Relaxed surfaces of NbPd2Zn (P4/mmm)

Miller indices refer to the conventional cell with roughly a = 2.9 Å, c = 7.5 Å. A slab's termination, or an adsorbate's site, needn't be the most stable one. Unless it was free, the lattice is the bulk crystal's, which may come from another functional.

A (102) slab (4 Nb, 8 Pd and 4 Zn atoms), relaxed in RPBE with the first 8 atoms held:
16
Lattice="2.8822 0 0 0 9.5377 0 0 0 21.8019" pbc="T T F"
Zn 0 1.412 6.106
Pd 1.441 3.763 6.157
Nb 0 6.18 6.333
Pd 1.441 8.667 6.308
Pd 1.441 1.84 8.436
Nb 0 4.312 8.503
Zn 0 9.081 8.503
Pd 1.441 6.784 8.569
Pd 1.441 0.083 10.693
Nb 0 2.59 10.757
Pd 1.441 5.058 10.885
Zn 0 7.339 10.854
Nb 0 0.71 12.931
Pd 1.441 7.775 13.031
Pd 1.441 3.119 13.12
Zn 0 5.474 13.213

A (102) slab with C added as an adsorbate (1 C, 12 Nb, 24 Pd and 12 Zn atoms), relaxed in RPBE with the first 24 atoms held:
49
Lattice="8.6467 0 0 0 9.5377 0 0 0 21.8019" pbc="T T F"
Zn 0 1.412 6.106
Zn 2.882 1.412 6.106
Zn 5.764 1.412 6.106
Pd 1.441 3.763 6.157
Pd 4.323 3.763 6.157
Pd 7.206 3.763 6.157
Nb 0 6.18 6.333
Nb 2.882 6.18 6.333
Nb 5.764 6.18 6.333
Pd 1.441 8.667 6.308
Pd 4.323 8.667 6.308
Pd 7.206 8.667 6.308
Pd 1.441 1.84 8.436
Pd 4.323 1.84 8.436
Pd 7.206 1.84 8.436
Nb 0 4.312 8.503
Nb 2.882 4.312 8.503
Nb 5.764 4.312 8.503
Zn 0 9.081 8.503
Zn 2.882 9.081 8.503
Zn 5.764 9.081 8.503
Pd 1.441 6.784 8.569
Pd 4.323 6.784 8.569
Pd 7.206 6.784 8.569
Pd 4.335 0.075 10.683
Pd 7.194 0.075 10.683
Nb 2.885 2.589 10.742
Nb 5.764 2.587 10.748
Nb 8.644 2.589 10.742
Pd 1.441 0.11 10.761
Zn 2.888 7.339 10.824
Zn 5.764 7.325 10.832
Zn 8.641 7.339 10.824
Pd 1.441 5.036 10.888
Pd 4.323 5.04 10.881
Pd 7.206 5.04 10.881
Nb 2.929 0.589 13.038
Nb 8.6 0.589 13.038
Nb 5.764 0.654 12.963
Pd 1.441 7.676 12.984
Pd 4.33 7.701 13.007
Pd 7.199 7.701 13.007
Pd 4.331 3.076 13.091
Pd 7.198 3.076 13.091
Pd 1.441 3.209 13.123
Zn 2.911 5.439 13.179
Zn 5.764 5.411 13.19
Zn 8.618 5.439 13.179
C 1.441 1.414 14.093

A (102) slab with C added as an adsorbate (1 C, 12 Nb, 24 Pd and 12 Zn atoms), relaxed in RPBE with the first 24 atoms held:
49
Lattice="8.6467 0 0 0 9.5377 0 0 0 21.8019" pbc="T T F"
Zn 0 1.412 6.106
Zn 2.882 1.412 6.106
Zn 5.764 1.412 6.106
Pd 1.441 3.763 6.157
Pd 4.323 3.763 6.157
Pd 7.206 3.763 6.157
Nb 0 6.18 6.333
Nb 2.882 6.18 6.333
Nb 5.764 6.18 6.333
Pd 1.441 8.667 6.308
Pd 4.323 8.667 6.308
Pd 7.206 8.667 6.308
Pd 1.441 1.84 8.436
Pd 4.323 1.84 8.436
Pd 7.206 1.84 8.436
Nb 0 4.312 8.503
Nb 2.882 4.312 8.503
Nb 5.764 4.312 8.503
Zn 0 9.081 8.503
Zn 2.882 9.081 8.503
Zn 5.764 9.081 8.503
Pd 1.441 6.784 8.569
Pd 4.323 6.784 8.569
Pd 7.206 6.784 8.569
Pd 1.441 0.116 10.739
Pd 4.32 0.057 10.699
Pd 7.209 0.057 10.699
Nb 2.884 2.593 10.721
Nb 8.645 2.593 10.721
Nb 5.764 2.555 10.771
Zn 0.01 7.339 10.828
Zn 2.872 7.339 10.828
Zn 5.764 7.322 10.821
Pd 4.325 5.033 10.88
Pd 7.204 5.033 10.88
Pd 1.441 5.068 10.904
Nb 5.764 0.575 12.992
Pd 1.441 7.548 13.04
Pd 4.34 7.646 12.984
Pd 7.189 7.646 12.984
Nb 2.95 0.64 13.057
Nb 8.579 0.64 13.057
Pd 4.327 3.049 13.113
Pd 7.202 3.049 13.113
Pd 1.441 3.074 13.092
Zn 2.908 5.352 13.199
Zn 5.764 5.384 13.209
Zn 8.621 5.352 13.199
C 1.441 9.373 14.067

A (102) slab with CH3 added as an adsorbate (1 C, 3 H, 12 Nb, 24 Pd and 12 Zn atoms), relaxed in RPBE with the first 24 atoms held:
52
Lattice="8.6467 0 0 0 9.5377 0 0 0 21.8019" pbc="T T F"
Zn 0 1.412 6.106
Zn 2.882 1.412 6.106
Zn 5.764 1.412 6.106
Pd 1.441 3.763 6.157
Pd 4.323 3.763 6.157
Pd 7.206 3.763 6.157
Nb 0 6.18 6.333
Nb 2.882 6.18 6.333
Nb 5.764 6.18 6.333
Pd 1.441 8.667 6.308
Pd 4.323 8.667 6.308
Pd 7.206 8.667 6.308
Pd 1.441 1.84 8.436
Pd 4.323 1.84 8.436
Pd 7.206 1.84 8.436
Nb 0 4.312 8.503
Nb 2.882 4.312 8.503
Nb 5.764 4.312 8.503
Zn 0 9.081 8.503
Zn 2.882 9.081 8.503
Zn 5.764 9.081 8.503
Pd 1.441 6.784 8.569
Pd 4.323 6.784 8.569
Pd 7.206 6.784 8.569
Pd 1.441 0.1 10.715
Pd 4.318 0.096 10.703
Pd 7.211 0.095 10.702
Nb 0 2.594 10.749
Nb 2.885 2.595 10.747
Nb 5.766 2.597 10.753
Zn 2.894 7.345 10.835
Zn 8.636 7.344 10.834
Pd 1.442 5.054 10.893
Pd 4.325 5.058 10.87
Pd 7.205 5.057 10.87
Zn 5.765 7.35 10.854
Nb 5.766 0.733 12.879
Nb 0.117 0.729 13.026
Nb 2.768 0.728 13.024
Pd 1.442 7.735 12.981
Pd 4.32 7.827 13.022
Pd 7.211 7.827 13.021
Pd 4.336 3.138 13.094
Pd 7.196 3.138 13.095
Pd 1.443 3.224 13.096
Zn 2.916 5.507 13.202
Zn 5.765 5.51 13.181
Zn 8.616 5.507 13.201
C 1.436 1.356 14.93
H 0.557 0.808 15.349
H 2.33 0.824 15.34
H 1.431 2.338 15.431
